Relaxed structures from a DFT study of interstitial N at the coherent twin boundary on (112) in Ta (Im-3m)

They can include metastable forms and reference structures, such as a clean host or a free molecule. Learned potentials proposed many of the starting structures, and made any amorphous part.

A guest at one site (NTa156), relaxed in r2SCAN with the slip held:
157
Lattice="0 -9.348 0 8.5867 4.674 0 0 0 35.1495" pbc="T T T"
Ta 0.158 -6.69 0.471
Ta 6.059 -2.321 0.649
Ta 3.184 -7.051 0.692
Ta 3.31 -2.37 0.655
Ta 0.441 -2.322 0.667
Ta 6.141 2.357 0.685
N 0.995 -8.21 1.377
Ta 2.342 -4.688 2.012
Ta 5.161 -4.72 2.014
Ta 8.03 -4.694 2.021
Ta 5.248 -0.001 2.028
Ta 2.471 -0.179 2.134
Ta 8.05 0.08 2.053
Ta 1.359 -7.083 3.268
Ta 1.42 -2.404 3.408
Ta 4.293 -2.377 3.388
Ta 7.103 -2.327 3.381
Ta 4.242 2.288 3.372
Ta 7.122 2.309 3.4
Ta 0.498 -4.702 4.736
Ta 3.354 -4.724 4.727
Ta 6.203 -4.708 4.709
Ta 0.477 -0.044 4.737
Ta 6.22 -0.025 4.741
Ta 3.362 -0.049 4.774
Ta 2.403 -7.044 6.067
Ta 2.422 -2.385 6.088
Ta 5.294 -2.374 6.09
Ta 8.147 -2.364 6.069
Ta 5.265 2.309 6.078
Ta 8.137 2.303 6.089
Ta 1.486 -4.708 7.382
Ta 4.342 -4.709 7.383
Ta 7.202 -4.699 7.375
Ta 1.479 -0.032 7.383
Ta 4.342 -0.035 7.388
Ta 7.209 -0.029 7.385
Ta 0.631 -7.037 8.784
Ta 3.493 -7.037 8.783
Ta 0.628 -2.364 8.789
Ta 3.489 -2.369 8.785
Ta 6.355 -2.363 8.792
Ta 6.356 2.315 8.789
Ta 2.032 -4.697 10.134
Ta 4.894 -4.696 10.134
Ta 7.756 -4.693 10.133
Ta 2.032 -0.02 10.135
Ta 4.895 -0.021 10.134
Ta 7.757 -0.022 10.133
Ta 0.011 -7.028 11.53
Ta 2.875 -7.026 11.529
Ta 0.011 -2.353 11.531
Ta 2.874 -2.354 11.532
Ta 5.736 -2.355 11.532
Ta 5.736 2.321 11.529
Ta 0.958 -4.687 12.838
Ta 3.819 -4.685 12.839
Ta 6.683 -4.686 12.839
Ta 0.958 -0.012 12.838
Ta 3.819 -0.011 12.837
Ta 6.682 -0.012 12.837
Ta 1.92 -7.018 14.19
Ta 1.92 -2.345 14.19
Ta 4.782 -2.344 14.19
Ta 7.645 -2.345 14.19
Ta 4.782 2.33 14.19
Ta 7.644 2.329 14.189
Ta 0.012 -4.678 15.538
Ta 2.874 -4.678 15.539
Ta 5.736 -4.677 15.538
Ta 0.012 -0.004 15.538
Ta 2.874 -0.004 15.538
Ta 5.736 -0.004 15.537
Ta 0.965 -7.012 16.885
Ta 3.828 -7.012 16.885
Ta 0.965 -2.338 16.885
Ta 3.827 -2.338 16.885
Ta 6.689 -2.338 16.885
Ta 6.689 2.336 16.884
Ta 1.915 -4.672 18.234
Ta 4.777 -4.672 18.233
Ta 7.64 -4.672 18.232
Ta 1.915 0.002 18.233
Ta 4.777 0.002 18.233
Ta 7.639 0.002 18.233
Ta 0.003 -7.006 19.582
Ta 2.865 -7.006 19.583
Ta 0.003 -2.332 19.581
Ta 2.865 -2.332 19.582
Ta 5.728 -2.332 19.582
Ta 5.727 2.342 19.581
Ta 0.961 -4.667 20.929
Ta 3.823 -4.667 20.93
Ta 6.685 -4.667 20.929
Ta 0.96 0.008 20.929
Ta 3.823 0.007 20.93
Ta 6.685 0.007 20.929
Ta 1.927 -7.002 22.278
Ta 1.927 -2.327 22.277
Ta 4.788 -2.327 22.278
Ta 7.651 -2.328 22.277
Ta 4.788 2.346 22.278
Ta 7.651 2.347 22.276
Ta 0.035 -4.662 23.628
Ta 2.897 -4.662 23.63
Ta 5.758 -4.663 23.63
Ta 0.034 0.011 23.627
Ta 2.897 0.011 23.631
Ta 5.759 0.011 23.629
Ta 0.989 -6.999 24.931
Ta 3.852 -6.997 24.933
Ta 0.991 -2.323 24.929
Ta 3.853 -2.324 24.934
Ta 6.714 -2.324 24.93
Ta 6.714 2.35 24.93
Ta 1.869 -4.659 26.336
Ta 4.732 -4.661 26.342
Ta 7.593 -4.66 26.335
Ta 1.869 0.015 26.338
Ta 4.731 0.014 26.339
Ta 7.594 0.014 26.334
Ta 0.484 -6.999 27.683
Ta 3.344 -7 27.691
Ta 0.481 -2.319 27.679
Ta 3.343 -2.323 27.69
Ta 6.204 -2.323 27.683
Ta 6.205 2.351 27.682
Ta 2.487 -4.66 29.078
Ta 5.343 -4.666 29.085
Ta 8.21 -4.659 29.078
Ta 2.483 0.017 29.086
Ta 5.35 0.017 29.079
Ta 8.215 0.024 29.07
Ta 1.515 -6.996 30.388
Ta 1.517 -2.31 30.386
Ta 4.371 -2.32 30.394
Ta 7.229 -2.318 30.365
Ta 4.383 2.347 30.402
Ta 7.247 2.357 30.382
Ta 3.39 -4.662 31.744
Ta 6.245 -4.668 31.742
Ta 0.529 -4.628 31.718
Ta 6.238 0.03 31.722
Ta 0.525 0.023 31.751
Ta 3.378 0.023 31.758
Ta 8.072 -2.296 32.993
Ta 2.37 -6.984 33.103
Ta 2.407 -2.295 33.092
Ta 5.236 -2.312 33.084
Ta 5.258 2.338 33.123
Ta 8.138 2.388 33.094
Ta 7.079 -4.651 34.431
Ta 1.437 -4.566 34.398
Ta 7.097 0.082 34.422
Ta 4.262 -4.69 34.456
Ta 4.227 0.017 34.478
Ta 1.359 0.085 34.567
